Relaxed surfaces of AgFe4 (Fmmm)

Miller indices refer to the conventional cell with roughly a = 3.0 Å, b = 4.1 Å, c = 21.0 Å. A slab's termination, or an adsorbate's site, needn't be the most stable one. Unless it was free, the lattice is the bulk crystal's, which may come from another functional.

A (001) slab (4 Ag and 16 Fe atoms, net moment 44.6 μB), relaxed in r2SCAN with the first 14 atoms held:
20
Lattice="3.0208 0 0 0 4.1876 0 0 0 35.0492" pbc="T T F"
Fe 0 0 11.388
Fe 1.51 2.094 11.388
Fe 1.51 0 13.336
Fe 0 2.094 13.336
Fe 0 0 15.243
Fe 1.51 2.094 15.243
Ag 1.51 0 17.525
Ag 0 2.094 17.525
Fe 0 0 19.806
Fe 1.51 2.094 19.806
Fe 1.51 0 21.713
Fe 0 2.094 21.713
Fe 0 0 23.661
Fe 1.51 2.094 23.661
Ag 0 0 7.402
Fe 0 2.094 9.408
Fe 1.51 0 9.536
Fe 0 2.094 25.514
Fe 1.51 0 25.641
Ag 1.51 2.094 27.647

A (001) slab (4 Ag and 16 Fe atoms, net moment 44.6 μB), relaxed in r2SCAN with the first 10 atoms held:
20
Lattice="3.0208 0 0 0 4.1876 0 0 0 32.7681" pbc="T T F"
Fe 1.51 0 12.962
Fe 0 2.094 12.962
Ag 0 0 15.243
Ag 1.51 2.094 15.243
Fe 1.51 0 17.525
Fe 0 2.094 17.525
Fe 0 0 19.432
Fe 1.51 2.094 19.432
Fe 1.51 0 21.38
Fe 0 2.094 21.38
Fe 0 0 7.227
Fe 1.51 2.094 7.228
Fe 1.51 0 9.093
Fe 0 2.094 9.093
Fe 0 0 11.049
Fe 1.51 2.094 11.05
Fe 1.51 2.094 23.198
Fe 0 0 23.422
Ag 0 2.094 25.369
Ag 1.51 0 26.043

A (001) slab (8 Ag and 32 Fe atoms, net moment 89.3 μB), relaxed in r2SCAN with the first 28 atoms held:
40
Lattice="3.0208 0 0 0 8.3752 0 0 0 35.0492" pbc="T T F"
Fe 0 0 11.388
Fe 1.51 2.094 11.388
Fe 0 4.188 11.388
Fe 1.51 6.281 11.388
Fe 1.51 0 13.336
Fe 0 2.094 13.336
Fe 1.51 4.188 13.336
Fe 0 6.281 13.336
Fe 0 0 15.243
Fe 1.51 2.094 15.243
Fe 0 4.188 15.243
Fe 1.51 6.281 15.243
Ag 1.51 0 17.525
Ag 0 2.094 17.525
Ag 1.51 4.188 17.525
Ag 0 6.281 17.525
Fe 0 0 19.806
Fe 1.51 2.094 19.806
Fe 0 4.188 19.806
Fe 1.51 6.281 19.806
Fe 1.51 0 21.713
Fe 0 2.094 21.713
Fe 1.51 4.188 21.713
Fe 0 6.281 21.713
Fe 0 0 23.661
Fe 1.51 2.094 23.661
Fe 0 4.188 23.661
Fe 1.51 6.281 23.661
Ag 1.51 2.094 7.288
Ag 0 4.675 7.29
Ag 0 7.888 7.29
Fe 1.51 0.004 9.469
Fe 0 2.094 9.494
Fe 1.51 4.183 9.469
Fe 0 6.281 9.48
Fe 0 2.094 25.53
Fe 0 6.281 25.52
Fe 1.51 4.223 25.581
Fe 1.51 8.34 25.581
Ag 1.51 6.281 27.637
